Relaxed structures: Ge/GaAs0.9375Sb0.0625 on GaAs(110)

Each layer is strained to the substrate's lattice, and an alloy is one quasirandom cell.

A superlattice of the two layers (As30Ga32Ge64Sb2), relaxed in r2SCAN:
128
Lattice="7.9917 0 0 0 11.302 0 0 0 32.0981" pbc="T T T"
Ge 0.001 0.026 1.014
Ge 3.995 0.026 1.014
Ge 1.998 4.266 0.999
Ge 5.994 4.264 0.965
Ge 0.006 5.666 1.043
Ge 3.989 5.666 1.043
Ge 1.998 9.918 0.96
Ge 5.994 9.912 0.998
Ge 3.999 1.488 2.986
Ge 7.988 1.488 2.986
Ge 1.998 2.894 3.011
Ge 5.994 2.906 2.997
Ge 3.999 7.154 2.993
Ge 7.989 7.154 2.993
Ge 1.998 8.564 2.998
Ge 5.994 8.571 3.032
Ge 3.997 0.07 4.989
Ge 7.991 0.07 4.989
Ge 1.998 4.305 5.006
Ge 5.994 4.308 5.001
Ge 0.001 5.722 4.986
Ge 3.995 5.722 4.986
Ge 1.998 9.96 5.005
Ge 5.994 9.962 5.028
Ge 0.001 1.483 6.99
Ge 3.995 1.483 6.99
Ge 1.998 2.896 7.005
Ge 5.994 2.896 7.002
Ge 0.001 7.13 6.99
Ge 3.995 7.13 6.99
Ge 1.998 8.545 7.003
Ge 5.994 8.542 7.013
Ge 0 0.069 8.99
Ge 3.996 0.069 8.99
Ge 1.998 4.306 9.004
Ge 5.994 4.306 9.004
Ge 0.001 5.719 8.99
Ge 3.995 5.719 8.99
Ge 1.998 9.957 9.004
Ge 5.994 9.957 9.005
Ge 0.001 1.484 10.988
Ge 3.995 1.484 10.988
Ge 1.998 2.897 11.004
Ge 5.994 2.897 11.009
Ge 0.001 7.131 10.987
Ge 3.995 7.131 10.987
Ge 1.998 8.546 11.008
Ge 5.994 8.544 10.999
Ge 3.997 0.082 12.989
Ge 7.991 0.082 12.989
Ge 1.998 4.318 13.002
Ge 5.994 4.321 13.009
Ge 0.001 5.734 12.993
Ge 3.995 5.734 12.993
Ge 1.998 9.972 13.006
Ge 5.994 9.973 12.984
Ge 5.994 8.507 14.938
Ge 3.999 1.43 15.026
Ge 7.988 1.43 15.026
Ge 1.998 2.833 14.954
Ge 5.994 2.846 14.972
Ge 4 7.094 15.022
Ge 7.988 7.094 15.022
Ge 1.998 8.5 14.97
As 1.998 4.201 16.984
As 5.994 4.195 17.025
Ga 0.005 5.621 16.959
Ga 3.991 5.621 16.959
As 1.998 9.846 17.028
As 5.994 9.84 16.989
Ga 0.001 11.279 16.982
Ga 3.995 11.279 16.982
Ga 5.994 8.311 18.896
As 0.02 1.364 19.009
As 3.976 1.364 19.009
Ga 1.998 2.786 18.981
Ga 5.994 2.75 19.019
As 0.019 6.951 19.008
As 3.977 6.951 19.008
Ga 1.998 8.396 19.012
Ga 0.089 0.012 21.032
Ga 3.907 0.012 21.032
As 1.998 4.168 21.015
As 5.994 4.167 21.023
Ga 0 5.581 21.035
Ga 3.996 5.581 21.035
As 1.998 9.819 21.019
Sb 5.994 9.817 20.991
Ga 1.998 2.781 23.042
Ga 5.994 2.762 23.032
Ga 1.998 8.414 23.036
As 0.014 1.366 23.058
As 3.981 1.366 23.058
As 0.016 6.969 23.056
As 3.979 6.969 23.056
Ga 5.994 8.338 23.103
As 1.998 4.166 25.038
As 5.994 4.166 25.04
As 1.998 9.82 25.039
As 5.994 9.815 25.036
Ga 0.003 11.235 25.05
Ga 3.993 11.235 25.05
Ga 0.013 5.562 25.05
Ga 3.983 5.562 25.05
As 0.014 1.365 27.045
As 3.982 1.365 27.045
Ga 1.998 2.78 27.033
Ga 5.994 2.761 27.046
As 0.016 6.968 27.047
As 3.98 6.968 27.047
Ga 5.994 8.336 26.967
Ga 1.998 8.412 27.043
Ga 0.088 0.001 29.069
Ga 3.908 0.001 29.069
As 1.998 4.16 29.055
As 5.994 4.159 29.051
Ga 0 5.569 29.066
Ga 3.996 5.569 29.066
As 1.998 9.81 29.054
Sb 5.994 9.805 29.081
As 0.02 1.407 31.074
As 3.976 1.407 31.074
Ga 5.994 2.815 31.102
Ga 1.998 2.851 31.131
As 0.017 6.994 31.081
As 3.979 6.994 31.081
Ga 1.998 8.461 31.11
Ga 5.994 8.37 31.228
